Relaxed structures from a DFT study of a vacancy of Al at the 180° domain wall on (10-10) in wurtzite AlN

They can include metastable forms and reference structures, such as a clean host or a free molecule. Learned potentials proposed many of the starting structures, and made any amorphous part.

The defect with the wall at one place (Al107N108, charge -3), relaxed in r2SCAN+rVV10:
215
Lattice="9.9454 0 0 0 9.3111 0 -0.0006 1.5534 24.2525" pbc="T T T"
N 2.718 2.241 0.939
N 7.689 2.241 0.936
N 2.718 5.347 0.939
N 7.689 5.347 0.936
N 2.718 8.449 0.939
N 7.689 8.449 0.938
Al 4.637 2.241 0.953
Al 9.609 2.24 0.951
Al 4.637 5.347 0.953
Al 9.61 5.348 0.951
Al 4.637 8.449 0.954
Al 9.61 8.449 0.954
N 0.246 0.69 1.81
Al 2.134 0.69 1.814
N 5.219 0.69 1.813
Al 7.107 0.69 1.811
N 0.247 3.794 1.801
Al 2.134 3.794 1.81
N 5.218 3.794 1.81
Al 7.106 3.794 1.806
N 0.246 6.898 1.811
Al 2.134 6.898 1.814
N 5.219 6.898 1.814
Al 7.107 6.898 1.812
N 2.723 0.689 3.598
Al 4.617 0.689 3.623
N 7.695 0.69 3.595
Al 9.592 0.689 3.622
N 2.723 3.794 3.593
Al 4.616 3.794 3.618
N 7.693 3.794 3.587
Al 9.589 3.794 3.606
N 2.723 6.899 3.598
Al 4.617 6.899 3.623
N 7.695 6.898 3.595
Al 9.592 6.899 3.622
N 0.236 2.25 4.472
Al 2.134 2.243 4.511
N 5.208 2.244 4.487
Al 7.106 2.244 4.505
N 0.236 5.339 4.472
Al 2.134 5.346 4.511
N 5.208 5.344 4.487
Al 7.106 5.344 4.505
N 0.237 8.45 4.486
Al 2.133 8.45 4.519
N 5.21 8.45 4.492
Al 7.111 8.45 4.513
N 2.727 2.243 6.278
Al 4.619 2.241 6.308
N 7.693 2.25 6.27
Al 9.591 2.251 6.291
N 2.726 5.345 6.278
Al 4.619 5.347 6.308
N 7.693 5.338 6.27
Al 9.591 5.337 6.291
N 2.724 8.45 6.288
Al 4.62 8.45 6.315
N 7.702 8.45 6.278
Al 9.605 8.45 6.323
N 0.234 0.721 7.131
N 0.234 6.867 7.131
Al 2.12 0.689 7.217
N 5.222 0.695 7.164
Al 7.12 0.692 7.2
N 0.239 3.794 7.164
Al 2.136 3.794 7.2
N 5.212 3.794 7.177
Al 7.109 3.794 7.2
Al 2.12 6.899 7.217
N 5.222 6.893 7.164
Al 7.12 6.896 7.2
N 2.757 0.712 8.964
Al 4.633 0.689 8.991
N 7.702 0.702 8.956
Al 9.612 0.665 9.004
N 2.731 3.794 8.966
Al 4.626 3.794 9.001
N 7.7 3.794 8.965
Al 9.602 3.794 8.993
N 2.757 6.876 8.964
Al 4.633 6.899 8.991
N 7.702 6.886 8.956
Al 9.612 6.923 9.004
N 0.333 8.45 9.618
N 5.215 8.45 9.825
N 0.245 2.249 9.851
Al 2.135 2.235 9.879
N 5.224 2.246 9.87
Al 7.12 2.234 9.881
N 0.245 5.339 9.851
N 5.224 5.342 9.87
Al 2.135 5.353 9.879
Al 7.12 5.354 9.881
Al 2.11 8.45 9.885
Al 7.147 8.45 9.901
N 2.743 2.247 11.654
Al 4.619 2.236 11.687
Al 9.601 2.203 11.684
N 7.702 2.253 11.656
N 2.744 5.341 11.654
N 7.702 5.335 11.655
Al 4.619 5.351 11.687
Al 9.601 5.385 11.684
N 2.784 8.449 11.657
Al 4.709 8.45 11.679
N 7.479 8.45 11.651
N 0.207 3.794 12.515
Al 2.114 3.794 12.504
N 5.214 3.794 12.544
Al 7.139 3.794 12.519
Al 2.072 6.922 12.507
Al 7.193 6.926 12.52
Al 2.072 9.977 12.507
Al 7.193 9.973 12.52
N 0.256 0.826 12.628
N 0.256 6.761 12.628
N 5.206 6.865 12.564
N 5.206 10.034 12.564
Al 0.319 3.794 14.38
N 2.247 3.794 14.409
Al 5.313 3.794 14.405
N 7.231 3.794 14.423
Al 0.339 6.893 14.395
N 2.283 6.909 14.444
Al 5.311 6.892 14.4
N 7.227 6.892 14.44
Al 0.339 10.006 14.395
N 2.283 9.99 14.444
Al 5.311 10.008 14.4
N 7.227 10.008 14.44
Al 2.834 2.238 15.248
Al 2.835 5.35 15.249
Al 7.825 2.241 15.266
N 4.729 2.252 15.304
N 9.7 2.257 15.33
N 4.729 5.337 15.304
Al 7.825 5.348 15.266
N 9.7 5.332 15.33
Al 2.856 8.45 15.264
N 4.747 8.45 15.305
Al 7.831 8.45 15.251
N 9.706 8.45 15.323
Al 0.361 2.248 17.076
N 2.257 2.247 17.093
Al 5.33 2.245 17.068
N 7.223 2.245 17.096
Al 0.361 5.341 17.076
N 2.257 5.343 17.093
Al 5.33 5.345 17.068
N 7.223 5.344 17.096
Al 0.364 8.45 17.07
N 2.259 8.45 17.104
Al 5.339 8.45 17.066
N 7.23 8.45 17.094
Al 2.844 3.795 17.959
N 4.741 3.795 17.989
Al 7.818 3.795 17.961
N 9.714 3.795 18.003
Al 2.844 6.897 17.956
N 4.743 6.898 17.984
Al 7.819 6.899 17.956
N 9.716 6.896 17.993
Al 2.844 10.004 17.956
N 4.743 10.003 17.984
Al 7.819 10.002 17.956
N 9.716 10.004 17.993
Al 0.358 3.795 19.768
N 2.256 3.795 19.779
Al 5.33 3.795 19.76
N 7.227 3.795 19.778
Al 0.358 6.898 19.762
N 2.257 6.897 19.777
Al 5.33 6.898 19.757
N 7.228 6.898 19.774
Al 0.358 10.003 19.761
N 2.256 10.004 19.776
Al 5.33 10.003 19.757
N 7.228 10.003 19.774
Al 2.846 2.243 20.65
Al 7.819 2.242 20.648
Al 2.846 5.347 20.65
Al 7.819 5.347 20.649
Al 2.846 8.451 20.646
Al 7.819 8.451 20.646
N 4.741 2.243 20.669
N 9.714 2.242 20.674
N 4.741 5.347 20.67
N 9.714 5.348 20.674
N 4.741 8.451 20.667
N 9.714 8.451 20.671
Al 0.355 2.242 22.46
N 2.244 2.243 22.453
Al 5.328 2.243 22.458
N 7.215 2.243 22.452
Al 0.355 5.348 22.461
N 2.244 5.347 22.454
Al 5.328 5.347 22.458
N 7.215 5.347 22.452
Al 0.355 8.451 22.458
N 2.244 8.451 22.451
Al 5.328 8.451 22.457
N 7.215 8.451 22.45
Al 2.824 3.795 23.317
N 4.744 3.795 23.326
Al 7.797 3.795 23.314
N 9.716 3.795 23.325
Al 2.824 6.9 23.316
N 4.744 6.9 23.326
Al 7.797 6.9 23.314
N 9.716 6.9 23.325
Al 2.825 10.002 23.317
N 4.744 10.002 23.326
Al 7.797 10.002 23.316
N 9.717 10.002 23.327

The defect with the wall at one place (Al107N108, charge -3), relaxed in r2SCAN+rVV10:
215
Lattice="9.9454 0 0 0 9.3111 0 -0.0006 1.5534 24.2525" pbc="T T T"
N 2.716 2.241 0.939
N 7.687 2.241 0.937
N 2.716 5.347 0.939
N 7.687 5.347 0.937
N 2.716 8.45 0.939
N 7.687 8.45 0.939
Al 4.635 2.241 0.952
Al 9.607 2.241 0.951
Al 4.635 5.347 0.952
Al 9.607 5.348 0.951
Al 4.635 8.449 0.953
Al 9.607 8.449 0.954
N 0.246 0.69 1.81
Al 2.134 0.69 1.814
N 5.218 0.69 1.812
Al 7.107 0.69 1.812
N 0.246 3.794 1.801
Al 2.134 3.794 1.81
N 5.218 3.794 1.809
Al 7.105 3.794 1.807
N 0.246 6.898 1.811
Al 2.134 6.898 1.814
N 5.218 6.898 1.812
Al 7.107 6.898 1.812
N 2.726 0.689 3.598
Al 4.62 0.689 3.622
N 7.698 0.69 3.595
Al 9.595 0.689 3.622
N 2.726 3.794 3.593
Al 4.619 3.794 3.617
N 7.697 3.794 3.588
Al 9.592 3.794 3.607
N 2.726 6.899 3.598
Al 4.62 6.899 3.622
N 7.698 6.898 3.595
Al 9.595 6.899 3.622
N 0.241 2.249 4.474
Al 2.139 2.242 4.512
N 5.213 2.244 4.487
Al 7.111 2.244 4.506
N 0.241 5.339 4.474
Al 2.139 5.346 4.512
N 5.213 5.344 4.487
Al 7.111 5.344 4.506
N 0.242 8.45 4.487
Al 2.138 8.45 4.519
N 5.215 8.45 4.491
Al 7.116 8.45 4.514
N 2.735 2.242 6.279
Al 4.628 2.241 6.307
N 7.702 2.249 6.271
Al 9.6 2.251 6.293
N 2.735 5.345 6.279
Al 4.628 5.346 6.307
N 7.702 5.338 6.272
Al 9.6 5.337 6.294
N 2.732 8.449 6.288
Al 4.629 8.449 6.314
N 7.71 8.449 6.279
Al 9.613 8.449 6.323
N 0.244 0.719 7.134
N 0.244 6.868 7.134
Al 2.13 0.689 7.219
N 5.232 0.695 7.163
Al 7.13 0.692 7.202
N 0.249 3.794 7.167
Al 2.146 3.794 7.201
N 5.222 3.794 7.177
Al 7.12 3.794 7.202
Al 2.13 6.899 7.219
N 5.232 6.892 7.163
Al 7.13 6.896 7.202
N 2.766 0.711 8.966
Al 4.642 0.689 8.988
N 7.718 0.7 8.958
Al 9.627 0.663 9.006
N 2.745 3.794 8.966
Al 4.639 3.793 8.999
N 7.714 3.794 8.966
Al 9.615 3.794 8.997
N 2.766 6.876 8.966
Al 4.642 6.898 8.988
N 7.718 6.887 8.958
Al 9.627 6.924 9.007
N 0.343 8.449 9.635
N 5.227 8.449 9.813
N 0.259 2.248 9.856
Al 2.151 2.236 9.885
N 5.242 2.245 9.869
Al 7.14 2.233 9.886
N 0.259 5.339 9.856
N 5.242 5.342 9.869
Al 2.151 5.351 9.885
Al 7.14 5.354 9.886
Al 2.124 8.449 9.9
Al 7.158 8.449 9.901
Al 4.638 2.242 11.678
N 7.714 2.247 11.662
Al 9.629 2.195 11.686
N 2.76 2.252 11.654
N 2.76 5.334 11.654
Al 4.638 5.345 11.678
N 7.714 5.34 11.662
Al 9.629 5.392 11.686
N 2.816 8.449 11.663
Al 4.761 8.449 11.67
N 7.422 8.449 11.666
N 0.232 3.793 12.543
Al 2.114 3.793 12.534
Al 7.135 3.793 12.543
Al 2.111 6.92 12.537
Al 7.149 6.917 12.542
Al 2.111 9.978 12.537
Al 7.149 9.981 12.542
N 5.235 3.793 12.571
N 5.219 6.853 12.596
N 5.219 10.045 12.596
N 0.326 0.845 12.666
N 0.327 6.741 12.667
Al 4.62 3.794 14.349
Al 9.609 3.794 14.334
Al 9.614 6.902 14.314
Al 9.614 9.996 14.314
N 2.727 3.794 14.356
N 7.713 3.794 14.359
N 2.756 6.902 14.386
Al 4.626 6.893 14.355
N 7.714 6.893 14.375
N 2.756 9.996 14.385
Al 4.625 10.006 14.355
N 7.714 10.006 14.375
Al 2.116 2.232 15.189
Al 7.136 2.241 15.206
N 5.212 2.251 15.244
N 5.212 5.336 15.244
Al 7.136 5.347 15.206
Al 2.116 5.355 15.19
Al 2.139 8.449 15.201
N 5.221 8.449 15.236
Al 7.141 8.449 15.197
N 0.206 2.255 15.277
N 0.206 5.332 15.277
N 0.225 8.449 15.257
Al 0.328 2.249 17.107
N 2.248 2.244 17.114
Al 5.304 2.246 17.092
N 7.22 2.245 17.119
Al 0.328 5.341 17.108
N 2.248 5.346 17.114
Al 5.304 5.344 17.093
N 7.22 5.345 17.12
Al 0.328 8.45 17.095
N 2.247 8.45 17.121
Al 5.309 8.45 17.086
N 7.224 8.45 17.117
Al 2.831 3.795 17.947
Al 2.832 6.898 17.945
Al 2.833 10.003 17.945
N 4.72 3.795 17.99
Al 7.807 3.795 17.957
N 9.691 3.795 18.012
N 4.722 6.899 17.984
Al 7.809 6.898 17.95
N 9.693 6.898 17.998
N 4.722 10.002 17.984
Al 7.809 10.003 17.95
N 9.693 10.003 17.998
Al 0.349 3.795 19.774
N 2.245 3.795 19.776
Al 5.319 3.795 19.763
N 7.214 3.795 19.779
Al 0.349 6.899 19.766
N 2.245 6.898 19.775
Al 5.32 6.899 19.759
N 7.215 6.899 19.775
Al 0.349 10.003 19.765
N 2.245 10.004 19.774
Al 5.32 10.003 19.759
N 7.215 10.003 19.774
Al 2.834 2.243 20.645
Al 7.807 2.243 20.647
Al 2.835 5.348 20.646
Al 7.807 5.348 20.647
Al 2.834 8.451 20.644
Al 7.807 8.451 20.645
N 4.731 2.243 20.668
N 9.703 2.242 20.675
N 4.731 5.348 20.668
N 9.703 5.349 20.675
N 4.731 8.451 20.666
N 9.704 8.451 20.672
Al 0.349 2.243 22.46
N 2.237 2.243 22.453
Al 5.321 2.243 22.457
N 7.208 2.243 22.453
Al 0.349 5.348 22.461
N 2.237 5.348 22.453
Al 5.321 5.348 22.457
N 7.208 5.348 22.453
Al 0.349 8.452 22.459
N 2.237 8.452 22.451
Al 5.321 8.451 22.456
N 7.208 8.452 22.451
Al 2.819 3.795 23.316
N 4.739 3.795 23.324
Al 7.791 3.795 23.314
N 9.711 3.795 23.325
Al 2.819 6.9 23.315
N 4.738 6.9 23.324
Al 7.791 6.9 23.314
N 9.711 6.901 23.325
Al 2.819 10.003 23.316
N 4.739 10.003 23.325
Al 7.791 10.003 23.316
N 9.711 10.002 23.327
